Relaxed crystal structures

GaAl3O6 (Pna21), relaxed in r2SCAN:
{"group": "Pna2_1", "cell": {"a": 4.86, "b": 8.404, "c": 9.02}, "sites": [["Al", "4a", 0.6865, 0.8394, 0], ["Al", "4a", 0.1922, 0.3458, 0.7763], ["Ga", "4a", 0.8173, 0.6485, 0.6875], ["Al", "4a", 0.6782, 0.4711, 0.9842], ["O", "4a", 0.3432, 0.8381, 0.8924], ["O", "4a", 0.0255, 0.482, 0.6217], ["O", "4a", 0.4657, 0.6629, 0.6252], ["O", "4a", 0.5178, 0.6766, 0.1182], ["O", "4a", 0.8487, 0.3318, 0.8615], ["O", "4a", 0.3443, 0.4998, 0.8941]]}

GaAl3O6 (R-3), relaxed in r2SCAN:
{"group": "R-3", "cell": {"a": 4.814, "c": 26.254}, "sites": [["Ga", "6c", 0, 0, 0.3211], ["Al", "6c", 0, 0, 0.0759], ["Al", "6c", 0, 0, 0.1762], ["Al", "6c", 0, 0, 0.4264], ["O", "18f", 0.6937, 0.0004, 0.1255], ["O", "18f", 0.31, 0.0107, 0.377]]}
